Relaxed structures from a DFT study of Cu at the Σ5 (001) twist grain boundary in fcc Rh

They can include metastable forms and reference structures, such as a clean host or a free molecule. Learned potentials proposed many of the starting structures, and made any amorphous part.

A periodic cell (CuRh149), relaxed in r2SCAN with the first 20 atoms held:
150
Lattice="6.0093 6.0093 0 -6.0093 6.0093 0 -1.7949 2.9904 29.013" pbc="T T T"
Rh 1.199 3.612 0.053
Rh 1.199 9.621 0.053
Rh -1.803 6.61 1.849
Rh 4.206 6.611 1.849
Rh 0.623 1.818 2.097
Rh -0.586 4.186 2.097
Rh -4.228 5.393 2.096
Rh 1.781 5.392 2.096
Rh 0.623 7.827 2.097
Rh -3.02 9.035 2.098
Rh 2.989 9.035 2.098
Rh -0.586 10.195 2.097
Rh -1.814 4.178 28.816
Rh -4.18 5.386 28.814
Rh -3.021 7.82 28.818
Rh 2.988 7.82 28.818
Rh -5.389 9.029 28.817
Rh 0.62 9.029 28.817
Rh -1.814 10.187 28.816
Rh -4.18 11.394 28.814
Rh -1.206 2.391 3.916
Rh -2.4 4.821 3.918
Rh 3.609 4.822 3.918
Rh -0.013 6.012 3.918
Rh -3.595 7.206 3.918
Rh 2.414 7.207 3.918
Rh -1.206 8.401 3.915
Rh -0.012 12.021 3.918
Rh 1.204 3.606 3.956
Rh 1.203 9.616 3.956
Rh 0.6 1.795 5.831
Rh -0.608 4.209 5.831
Rh -4.204 5.416 5.836
Rh 1.805 5.416 5.835
Rh -1.802 6.609 5.832
Rh 4.207 6.61 5.832
Rh 0.599 7.804 5.831
Rh -2.997 9.012 5.831
Rh 3.012 9.012 5.831
Rh -0.608 10.218 5.831
Rh -1.196 2.404 7.73
Rh 1.195 3.607 7.736
Rh -2.41 4.802 7.733
Rh 0 6.01 7.733
Rh -3.599 7.218 7.734
Rh 2.41 7.217 7.734
Rh -1.196 8.413 7.73
Rh 1.195 9.616 7.737
Rh -2.411 10.812 7.732
Rh 0 12.019 7.734
Rh -0.599 4.216 9.636
Rh -4.207 5.41 9.633
Rh 1.802 5.41 9.639
Rh -1.804 6.605 9.631
Rh 4.203 6.602 9.631
Rh -5.403 7.812 9.636
Rh 0.61 7.81 9.636
Rh -3.014 9.018 9.637
Rh 2.999 9.016 9.636
Rh -0.601 10.223 9.636
Rh -1.204 2.405 11.515
Rh -2.411 4.814 11.544
Rh -3.61 7.201 11.543
Rh -1.203 8.414 11.514
Rh 1.206 9.627 11.546
Rh 0.01 12.017 11.544
Rh 1.203 3.622 11.554
Rh 0.014 6.01 11.552
Rh 2.402 7.196 11.552
Rh -2.416 10.82 11.551
Rh -0.631 4.194 13.387
Rh -1.786 6.629 13.362
Rh 4.234 6.626 13.385
Rh -5.425 7.834 13.361
Rh 0.586 7.843 13.386
Rh -2.989 8.986 13.383
Rh 3.022 8.996 13.358
Rh -0.62 10.201 13.362
Rh -4.206 5.409 13.601
Rh 1.804 5.408 13.607
Rh -1.197 2.395 15.413
Rh -1.197 8.405 15.413
Rh -2.41 5.976 15.649
Rh -4.78 7.187 15.645
Rh 2.384 9.62 15.648
Rh 0.062 4.823 15.678
Rh 1.229 7.147 15.673
Rh -3.625 9.662 15.675
Rh 0.018 10.831 15.651
Rh -2.454 11.987 15.676
Rh -1.789 4.189 17.467
Rh -4.202 5.4 17.508
Rh -0.601 6.612 17.47
Rh -2.993 7.813 17.467
Rh 3.02 7.81 17.47
Rh -5.413 8.999 17.471
Rh 0.6 8.995 17.468
Rh -1.794 10.196 17.469
Rh -0.605 12.619 17.467
Cu 1.808 5.401 17.575
Rh -1.196 2.395 19.383
Rh -0.006 4.798 19.377
Rh -2.391 6.008 19.383
Rh -4.809 7.209 19.385
Rh 1.204 7.21 19.378
Rh -1.196 8.404 19.381
Rh -3.599 9.598 19.376
Rh 2.415 9.598 19.383
Rh -0.004 10.803 19.383
Rh -2.39 12.012 19.377
Rh -1.802 4.198 21.277
Rh -4.202 5.401 21.283
Rh 1.808 5.401 21.272
Rh -0.589 6.603 21.282
Rh -2.998 7.801 21.278
Rh 3.01 7.796 21.278
Rh -5.405 9.013 21.278
Rh 0.604 9.009 21.277
Rh -1.805 10.207 21.278
Rh -0.592 12.612 21.282
Rh 0.01 4.801 23.181
Rh -2.401 6.002 23.179
Rh -4.81 7.207 23.179
Rh 1.208 7.21 23.181
Rh -7.213 8.405 23.181
Rh -1.203 8.405 23.182
Rh -3.603 9.606 23.179
Rh 2.415 9.609 23.176
Rh 0.013 10.802 23.179
Rh -2.398 12.004 23.181
Rh -1.789 4.201 25.083
Rh -4.204 5.409 25.08
Rh -0.598 6.603 25.078
Rh -3 7.798 25.081
Rh 3.012 7.798 25.08
Rh -5.413 9.003 25.081
Rh 0.598 9.004 25.083
Rh -1.789 10.209 25.081
Rh -4.204 11.418 25.082
Rh -0.598 12.611 25.081
Rh 0 4.815 26.997
Rh -2.388 6.006 26.994
Rh -4.816 7.199 26.996
Rh 1.195 7.2 26.995
Rh -7.203 8.392 27
Rh -1.194 8.392 26.999
Rh -3.602 9.607 26.958
Rh 2.408 9.608 26.958
Rh 0.002 10.823 26.997
Rh -2.386 12.014 26.995

A periodic cell (CuRh149), relaxed in r2SCAN with the first 20 atoms held:
150
Lattice="6.0093 6.0093 0 -6.0093 6.0093 0 -1.7949 2.9904 29.013" pbc="T T T"
Rh 1.199 3.612 0.053
Rh 1.199 9.621 0.053
Rh -1.803 6.61 1.849
Rh 4.206 6.611 1.849
Rh 0.623 1.818 2.097
Rh -0.586 4.186 2.097
Rh -4.228 5.393 2.096
Rh 1.781 5.392 2.096
Rh 0.623 7.827 2.097
Rh -3.02 9.035 2.098
Rh 2.989 9.035 2.098
Rh -0.586 10.195 2.097
Rh -1.814 4.178 28.816
Rh -4.18 5.386 28.814
Rh -3.021 7.82 28.818
Rh 2.988 7.82 28.818
Rh -5.389 9.029 28.817
Rh 0.62 9.029 28.817
Rh -1.814 10.187 28.816
Rh -4.18 11.394 28.814
Rh -1.205 2.392 3.917
Rh -2.399 4.822 3.916
Rh 3.609 4.822 3.919
Rh -0.012 6.012 3.919
Rh -3.596 7.206 3.919
Rh 2.414 7.208 3.916
Rh -1.206 8.4 3.914
Rh -0.014 12.021 3.917
Rh 1.203 3.606 3.955
Rh 1.203 9.616 3.957
Rh 0.596 1.79 5.834
Rh -0.602 4.207 5.835
Rh -4.204 5.416 5.832
Rh 1.806 5.417 5.832
Rh -1.8 6.609 5.832
Rh 4.201 6.613 5.835
Rh 0.6 7.807 5.832
Rh -2.997 9.01 5.831
Rh 3.015 9.018 5.833
Rh -0.61 10.218 5.831
Rh -1.196 2.404 7.727
Rh 1.198 3.607 7.736
Rh -2.411 4.805 7.732
Rh 0 6.011 7.733
Rh -3.598 7.217 7.734
Rh 2.407 7.217 7.734
Rh -1.196 8.414 7.738
Rh 1.195 9.617 7.736
Rh -2.411 10.811 7.732
Rh 0.001 12.017 7.733
Rh -0.595 4.215 9.63
Rh -4.207 5.41 9.633
Rh 1.802 5.41 9.633
Rh -1.806 6.602 9.632
Rh 4.199 6.604 9.625
Rh -5.401 7.807 9.631
Rh 0.609 7.812 9.636
Rh -3.014 9.018 9.637
Rh 2.997 9.022 9.631
Rh -0.601 10.225 9.637
Cu -1.202 8.413 11.437
Rh -1.203 2.404 11.504
Rh 1.211 3.615 11.547
Rh -2.409 4.819 11.544
Rh 0.009 6.007 11.541
Rh -3.611 7.201 11.541
Rh 2.394 7.203 11.544
Rh 1.208 9.626 11.544
Rh -2.411 10.824 11.541
Rh 0.007 12.012 11.545
Rh -1.782 6.668 13.337
Rh 0.545 7.837 13.338
Rh -2.946 8.993 13.335
Rh -0.622 10.163 13.338
Rh -0.624 4.195 13.365
Rh 4.227 6.626 13.365
Rh -5.422 7.838 13.366
Rh 3.019 8.992 13.363
Rh -4.205 5.409 13.598
Rh 1.803 5.408 13.598
Rh -1.197 2.396 15.409
Rh -1.197 8.405 15.403
Rh -2.412 5.971 15.628
Rh -4.782 7.184 15.648
Rh 1.238 7.188 15.623
Rh -3.632 9.622 15.625
Rh 0.02 10.837 15.631
Rh 0.022 4.818 15.654
Rh 2.388 9.624 15.651
Rh -2.414 11.991 15.652
Rh -1.795 4.187 17.467
Rh -4.201 5.4 17.497
Rh 1.808 5.4 17.497
Rh -0.597 6.618 17.458
Rh -2.984 7.806 17.459
Rh 3.02 7.808 17.468
Rh -5.413 9.001 17.468
Rh 0.592 9.003 17.46
Rh -1.798 10.191 17.458
Rh -0.599 12.623 17.467
Rh -1.195 2.395 19.383
Rh -0.002 4.799 19.377
Rh -2.389 6.005 19.376
Rh -4.803 7.209 19.379
Rh 1.204 7.211 19.378
Rh -1.196 8.405 19.376
Rh -3.597 9.598 19.377
Rh 2.41 9.6 19.378
Rh -0.005 10.806 19.376
Rh -2.393 12.012 19.377
Rh -1.803 4.199 21.277
Rh -4.201 5.401 21.279
Rh 1.808 5.401 21.28
Rh -0.59 6.603 21.282
Rh -2.999 7.798 21.277
Rh 3.01 7.798 21.277
Rh -5.404 9.012 21.277
Rh 0.605 9.012 21.277
Rh -1.803 10.208 21.278
Rh -0.59 12.612 21.281
Rh 0.01 4.8 23.181
Rh -2.398 5.997 23.182
Rh -4.804 7.21 23.181
Rh 1.206 7.21 23.181
Rh -7.213 8.405 23.177
Rh -1.203 8.405 23.178
Rh -3.601 9.607 23.178
Rh 2.408 9.607 23.178
Rh 0.011 10.809 23.181
Rh -2.398 12.006 23.181
Rh -1.79 4.2 25.081
Rh -4.204 5.409 25.081
Rh -0.598 6.603 25.079
Rh -2.998 7.798 25.08
Rh 3.011 7.797 25.079
Rh -5.412 9.004 25.081
Rh 0.598 9.004 25.082
Rh -1.789 10.21 25.081
Rh -4.204 11.418 25.081
Rh -0.597 12.613 25.079
Rh 0.001 4.814 26.997
Rh -2.387 6.006 26.995
Rh -4.816 7.2 26.996
Rh 1.193 7.2 26.996
Rh -7.203 8.393 26.997
Rh -1.194 8.393 26.997
Rh -3.601 9.607 26.958
Rh 2.408 9.607 26.958
Rh 0.001 10.823 26.997
Rh -2.387 12.016 26.995

A periodic cell (CuRh149), relaxed in r2SCAN with the first 20 atoms held:
150
Lattice="6.0093 6.0093 0 -6.0093 6.0093 0 -1.7949 2.9904 29.013" pbc="T T T"
Rh 1.199 3.612 0.053
Rh 1.199 9.621 0.053
Rh -1.803 6.61 1.849
Rh 4.206 6.611 1.849
Rh 0.623 1.818 2.097
Rh -0.586 4.186 2.097
Rh -4.228 5.393 2.096
Rh 1.781 5.392 2.096
Rh 0.623 7.827 2.097
Rh -3.02 9.035 2.098
Rh 2.989 9.035 2.098
Rh -0.586 10.195 2.097
Rh -1.814 4.178 28.816
Rh -4.18 5.386 28.814
Rh -3.021 7.82 28.818
Rh 2.988 7.82 28.818
Rh -5.389 9.029 28.817
Rh 0.62 9.029 28.817
Rh -1.814 10.187 28.816
Rh -4.18 11.394 28.814
Rh -1.207 2.393 3.915
Rh -2.402 4.823 3.917
Rh 3.608 4.823 3.917
Rh -0.014 6.013 3.918
Rh -3.597 7.208 3.917
Rh 2.413 7.207 3.917
Rh -1.207 8.402 3.915
Rh -0.014 12.023 3.918
Rh 1.202 3.608 3.955
Rh 1.202 9.617 3.956
Rh 0.597 1.798 5.831
Rh -0.611 4.212 5.83
Rh -4.207 5.418 5.835
Rh 1.803 5.419 5.835
Rh -1.805 6.612 5.831
Rh 4.204 6.613 5.83
Rh 0.597 7.808 5.831
Rh -3 9.015 5.83
Rh 3.009 9.015 5.829
Rh -0.611 10.221 5.831
Rh -1.199 2.409 7.728
Rh 1.192 3.611 7.735
Rh -2.414 4.806 7.731
Rh -0.004 6.014 7.732
Rh -3.603 7.221 7.733
Rh 2.407 7.221 7.733
Rh -1.201 8.418 7.73
Rh 1.192 9.62 7.737
Rh -2.414 10.817 7.732
Rh -0.004 12.023 7.733
Rh -0.604 4.219 9.635
Rh -4.21 5.414 9.637
Rh 1.796 5.416 9.635
Rh -1.811 6.607 9.629
Rh 4.2 6.612 9.632
Rh -5.407 7.816 9.634
Rh 0.602 7.816 9.633
Rh -3.02 9.023 9.636
Rh 2.992 9.021 9.636
Rh -0.606 10.233 9.636
Rh -1.21 2.413 11.513
Rh -2.418 4.817 11.55
Rh -3.617 7.207 11.543
Rh 2.392 7.203 11.546
Rh -1.211 8.418 11.506
Rh 1.198 9.632 11.548
Rh -2.42 10.83 11.544
Rh 0.009 12.025 11.548
Rh 1.192 3.632 11.559
Rh 0.007 6.01 11.553
Rh -0.646 4.198 13.396
Rh -1.79 6.638 13.359
Rh 4.223 6.635 13.36
Rh -5.427 7.849 13.372
Rh 0.575 7.835 13.366
Rh -2.995 9.007 13.355
Rh 3.013 8.991 13.366
Rh -0.631 10.206 13.367
Rh -4.213 5.408 13.597
Rh 1.781 5.408 13.617
Rh -1.175 2.392 15.421
Rh -1.197 8.395 15.415
Rh -2.394 5.944 15.635
Rh 1.238 7.187 15.646
Rh -2.41 11.98 15.649
Cu 0.05 4.837 15.659
Rh -4.767 7.176 15.651
Rh -3.625 9.625 15.651
Rh 2.397 9.613 15.665
Rh 0.03 10.823 15.659
Rh -1.775 4.179 17.466
Rh -4.19 5.397 17.508
Rh 1.806 5.389 17.506
Rh -0.59 6.606 17.472
Rh -2.975 7.793 17.458
Rh 3.031 7.798 17.465
Rh -5.407 8.994 17.466
Rh 0.6 8.991 17.47
Rh -1.795 10.182 17.464
Rh -0.593 12.622 17.467
Rh -1.188 2.389 19.381
Rh 0.003 4.789 19.376
Rh -2.38 5.995 19.379
Rh -4.795 7.198 19.385
Rh 1.208 7.2 19.379
Rh -1.194 8.4 19.382
Rh -3.596 9.591 19.377
Rh 2.418 9.59 19.376
Rh -0.001 10.801 19.38
Rh -2.387 12.008 19.377
Rh -1.8 4.193 21.278
Rh -4.2 5.403 21.276
Rh 1.814 5.393 21.28
Rh -0.584 6.598 21.283
Rh -2.994 7.792 21.282
Rh 3.014 7.792 21.28
Rh -5.4 9.004 21.279
Rh 0.617 9.009 21.274
Rh -1.795 10.195 21.274
Rh -0.594 12.603 21.28
Rh 0.014 4.795 23.182
Rh -2.395 5.992 23.182
Rh -4.8 7.205 23.184
Rh 1.211 7.206 23.181
Rh -7.21 8.4 23.177
Rh -1.198 8.4 23.18
Rh -3.596 9.601 23.18
Rh 2.412 9.604 23.18
Rh 0.014 10.804 23.182
Rh -2.395 12 23.184
Rh -1.788 4.198 25.081
Rh -4.202 5.405 25.082
Rh -0.594 6.6 25.079
Rh -2.995 7.794 25.082
Rh 3.014 7.795 25.083
Rh -5.411 9 25.081
Rh 0.601 9.001 25.082
Rh -1.786 10.206 25.082
Rh -4.201 11.414 25.081
Rh -0.595 12.608 25.08
Rh 0.002 4.812 26.997
Rh -2.385 6.004 26.996
Rh -4.814 7.199 26.995
Rh 1.194 7.198 26.997
Rh -7.201 8.391 26.998
Rh -1.193 8.391 26.997
Rh -3.6 9.606 26.958
Rh 2.409 9.606 26.958
Rh 0.002 10.822 26.998
Rh -2.386 12.014 26.995

A periodic cell (CuRh149), relaxed in r2SCAN with the first 20 atoms held:
150
Lattice="6.0093 6.0093 0 -6.0093 6.0093 0 -1.7949 2.9904 29.013" pbc="T T T"
Rh 1.199 3.612 0.053
Rh 1.199 9.621 0.053
Rh -1.803 6.61 1.849
Rh 4.206 6.611 1.849
Rh 0.623 1.818 2.097
Rh -0.586 4.186 2.097
Rh -4.228 5.393 2.096
Rh 1.781 5.392 2.096
Rh 0.623 7.827 2.097
Rh -3.02 9.035 2.098
Rh 2.989 9.035 2.098
Rh -0.586 10.195 2.097
Rh -1.814 4.178 28.816
Rh -4.18 5.386 28.814
Rh -3.021 7.82 28.818
Rh 2.988 7.82 28.818
Rh -5.389 9.029 28.817
Rh 0.62 9.029 28.817
Rh -1.814 10.187 28.816
Rh -4.18 11.394 28.814
Rh -1.207 2.39 3.915
Rh -2.402 4.82 3.918
Rh 3.608 4.82 3.918
Rh -0.014 6.011 3.917
Rh -3.597 7.205 3.917
Rh 2.413 7.205 3.917
Rh -1.207 8.4 3.915
Rh -0.014 12.02 3.917
Rh 1.202 3.605 3.956
Rh 1.202 9.615 3.955
Rh 0.597 1.793 5.83
Rh -0.611 4.206 5.831
Rh -4.206 5.413 5.835
Rh 1.802 5.414 5.835
Rh -1.805 6.607 5.83
Rh 4.204 6.607 5.831
Rh 0.596 7.803 5.83
Rh -3 9.009 5.83
Rh 3.009 9.009 5.83
Rh -0.611 10.216 5.83
Rh -1.2 2.399 7.73
Rh 1.192 3.603 7.736
Rh -2.414 4.799 7.733
Rh -0.004 6.007 7.732
Rh -3.603 7.214 7.733
Rh 2.405 7.214 7.734
Rh -1.201 8.41 7.728
Rh 1.191 9.612 7.736
Rh -2.414 10.809 7.732
Rh -0.004 12.015 7.732
Rh -0.605 4.209 9.633
Rh -4.211 5.408 9.637
Rh 1.797 5.404 9.635
Rh -1.81 6.599 9.63
Rh 4.198 6.597 9.63
Rh -5.405 7.806 9.633
Rh 0.6 7.807 9.637
Rh -3.017 9.013 9.635
Rh 2.989 9.012 9.636
Rh -0.605 10.219 9.634
Rh -1.208 2.397 11.507
Rh -2.418 4.806 11.546
Rh 0.007 6.002 11.547
Rh 2.392 7.193 11.544
Rh -1.212 8.408 11.512
Rh 0.004 12.011 11.543
Rh 1.204 3.614 11.555
Rh -3.614 7.196 11.55
Rh 1.197 9.626 11.55
Rh -2.427 10.809 11.557
Rh -0.622 4.183 13.365
Rh -1.781 6.62 13.367
Rh 4.213 6.622 13.358
Rh -5.435 7.83 13.361
Rh 0.577 7.833 13.362
Rh -2.994 8.971 13.393
Rh 3.017 8.986 13.364
Rh -0.636 10.2 13.371
Rh -4.206 5.402 13.598
Rh 1.805 5.389 13.617
Rh -1.189 2.394 15.414
Rh -1.195 8.427 15.421
Rh 0.02 4.83 15.648
Rh -4.749 7.206 15.635
Rh 1.235 7.19 15.647
Rh -2.406 5.99 15.662
Rh 2.393 9.63 15.658
Cu -3.644 9.651 15.656
Rh 0.032 10.844 15.655
Rh -2.417 11.983 15.652
Rh -1.786 4.191 17.468
Rh -4.198 5.411 17.508
Rh 1.815 5.396 17.507
Rh -0.591 6.623 17.464
Rh -2.98 7.829 17.466
Rh 3.033 7.807 17.466
Rh -5.408 9.013 17.473
Rh 0.596 9.006 17.468
Rh -1.788 10.199 17.465
Rh -0.585 12.635 17.458
Rh -1.193 2.396 19.381
Rh 0.005 4.801 19.378
Rh -2.383 6.011 19.377
Rh -4.796 7.22 19.38
Rh 1.209 7.213 19.379
Rh -1.19 8.411 19.381
Rh -3.591 9.605 19.376
Rh 2.416 9.602 19.38
Rh 0.008 10.816 19.383
Rh -2.384 12.015 19.376
Rh -1.801 4.21 21.274
Rh -4.204 5.403 21.276
Rh 1.815 5.407 21.281
Rh -0.585 6.606 21.285
Rh -2.995 7.801 21.278
Rh 3.022 7.805 21.274
Rh -5.4 9.017 21.278
Rh 0.613 9.008 21.276
Rh -1.796 10.212 21.278
Rh -0.585 12.617 21.287
Rh 0.013 4.804 23.181
Rh -2.396 5.999 23.183
Rh -4.8 7.213 23.182
Rh 1.211 7.213 23.183
Rh -7.208 8.41 23.18
Rh -1.199 8.407 23.177
Rh -3.597 9.61 23.179
Rh 2.412 9.61 23.179
Rh 0.014 10.811 23.184
Rh -2.394 12.01 23.183
Rh -1.787 4.203 25.082
Rh -4.201 5.411 25.083
Rh -0.595 6.605 25.082
Rh -2.997 7.799 25.079
Rh 3.014 7.8 25.081
Rh -5.409 9.008 25.081
Rh 0.601 9.006 25.082
Rh -1.787 10.211 25.081
Rh -4.201 11.421 25.081
Rh -0.595 12.615 25.082
Rh 0.003 4.814 26.998
Rh -2.385 6.007 26.995
Rh -4.815 7.201 26.997
Rh 1.195 7.201 26.996
Rh -7.202 8.394 26.997
Rh -1.193 8.394 26.998
Rh -3.6 9.608 26.959
Rh 2.41 9.608 26.959
Rh 0.002 10.824 26.997
Rh -2.386 12.016 26.996

A periodic cell (CuRh149), relaxed in r2SCAN with the first 20 atoms held:
150
Lattice="6.0093 6.0093 0 -6.0093 6.0093 0 -1.7949 2.9904 29.013" pbc="T T T"
Rh 1.199 3.612 0.053
Rh 1.199 9.621 0.053
Rh -1.803 6.61 1.849
Rh 4.206 6.611 1.849
Rh 0.623 1.818 2.097
Rh -0.586 4.186 2.097
Rh -4.228 5.393 2.096
Rh 1.781 5.392 2.096
Rh 0.623 7.827 2.097
Rh -3.02 9.035 2.098
Rh 2.989 9.035 2.098
Rh -0.586 10.195 2.097
Rh -1.814 4.178 28.816
Rh -4.18 5.386 28.814
Rh -3.021 7.82 28.818
Rh 2.988 7.82 28.818
Rh -5.389 9.029 28.817
Rh 0.62 9.029 28.817
Rh -1.814 10.187 28.816
Rh -4.18 11.394 28.814
Rh -1.209 2.394 3.916
Rh -2.402 4.824 3.917
Rh 3.61 4.822 3.918
Rh -0.015 6.013 3.917
Rh -3.596 7.208 3.918
Rh 2.412 7.206 3.919
Rh -1.207 8.402 3.915
Rh -0.013 12.024 3.918
Rh 1.202 3.608 3.953
Rh 1.202 9.617 3.953
Rh 0.597 1.8 5.832
Rh -0.612 4.211 5.829
Rh -4.207 5.42 5.833
Rh 1.802 5.418 5.836
Rh -1.805 6.612 5.832
Rh 4.204 6.613 5.832
Rh 0.597 7.807 5.828
Rh -2.998 9.015 5.83
Rh 3.008 9.016 5.83
Rh -0.611 10.221 5.831
Rh -1.202 2.409 7.73
Rh 1.192 3.61 7.733
Rh -2.421 4.81 7.736
Rh -0.007 6.006 7.735
Rh -3.6 7.228 7.736
Rh 2.404 7.221 7.733
Rh -1.192 8.415 7.734
Rh 1.192 9.62 7.732
Rh -2.414 10.815 7.733
Rh -0.003 12.025 7.732
Rh -0.603 4.218 9.636
Rh -4.209 5.411 9.633
Rh 1.797 5.417 9.634
Rh -1.809 6.607 9.628
Rh 4.197 6.609 9.632
Rh -5.409 7.814 9.636
Rh 0.598 7.82 9.63
Rh -3.019 9.023 9.637
Rh 2.991 9.019 9.637
Rh -0.607 10.234 9.634
Rh -1.21 2.401 11.505
Rh 1.199 3.627 11.548
Rh -2.424 4.813 11.546
Rh 0.012 6.014 11.544
Rh -3.618 7.204 11.543
Rh 2.395 7.205 11.546
Rh -1.205 8.424 11.504
Rh -2.419 10.842 11.546
Rh 0.005 12.028 11.539
Rh 1.193 9.639 11.556
Rh -2.995 9.004 13.348
Rh -0.626 4.196 13.363
Rh -1.789 6.635 13.356
Cu 4.246 6.656 13.358
Rh -5.422 7.844 13.366
Rh 0.577 7.849 13.36
Rh 3.026 8.992 13.359
Rh -0.653 10.22 13.376
Rh -4.214 5.408 13.597
Rh 1.801 5.43 13.591
Rh -1.199 2.373 15.394
Rh -1.197 8.397 15.413
Rh -2.408 5.969 15.647
Rh -4.78 7.175 15.645
Rh 1.241 7.182 15.639
Rh -3.626 9.613 15.645
Rh -2.408 11.964 15.618
Rh 0.028 4.816 15.655
Rh 2.399 9.614 15.655
Rh 0.031 10.822 15.655
Rh -1.788 4.177 17.467
Rh -4.197 5.391 17.505
Rh 1.817 5.393 17.499
Rh -0.591 6.611 17.463
Rh -2.983 7.799 17.465
Rh 3.036 7.793 17.455
Rh -5.41 8.992 17.466
Rh 0.602 8.993 17.469
Rh -1.791 10.189 17.46
Rh -0.597 12.617 17.458
Rh -1.19 2.387 19.38
Rh 0.005 4.792 19.377
Rh -2.383 5.997 19.378
Rh -4.799 7.202 19.382
Rh 1.21 7.203 19.381
Rh -1.192 8.401 19.379
Rh -3.594 9.592 19.378
Rh 2.417 9.59 19.378
Rh 0 10.801 19.38
Rh -2.386 12.008 19.378
Rh -1.798 4.194 21.278
Rh -4.197 5.394 21.28
Rh 1.813 5.396 21.282
Rh -0.585 6.597 21.283
Rh -2.995 7.792 21.277
Rh 3.014 7.793 21.279
Rh -5.4 9.006 21.278
Rh 0.609 9.006 21.278
Rh -1.8 10.203 21.279
Rh -0.586 12.606 21.283
Rh 0.014 4.795 23.183
Rh -2.395 5.992 23.182
Rh -4.8 7.205 23.182
Rh 1.209 7.206 23.183
Rh -7.209 8.401 23.178
Rh -1.201 8.4 23.178
Rh -3.598 9.602 23.18
Rh 2.412 9.602 23.18
Rh 0.014 10.805 23.183
Rh -2.395 12.001 23.183
Rh -1.787 4.198 25.082
Rh -4.202 5.406 25.082
Rh -0.595 6.601 25.08
Rh -2.996 7.795 25.08
Rh 3.014 7.795 25.08
Rh -5.41 9.001 25.082
Rh 0.6 9.001 25.082
Rh -1.787 10.207 25.082
Rh -4.202 11.415 25.082
Rh -0.595 12.609 25.08
Rh 0.002 4.812 26.997
Rh -2.386 6.005 26.996
Rh -4.815 7.198 26.996
Rh 1.194 7.199 26.997
Rh -7.202 8.391 26.998
Rh -1.193 8.391 26.998
Rh -3.6 9.606 26.958
Rh 2.409 9.606 26.959
Rh 0.002 10.822 26.997
Rh -2.386 12.014 26.996
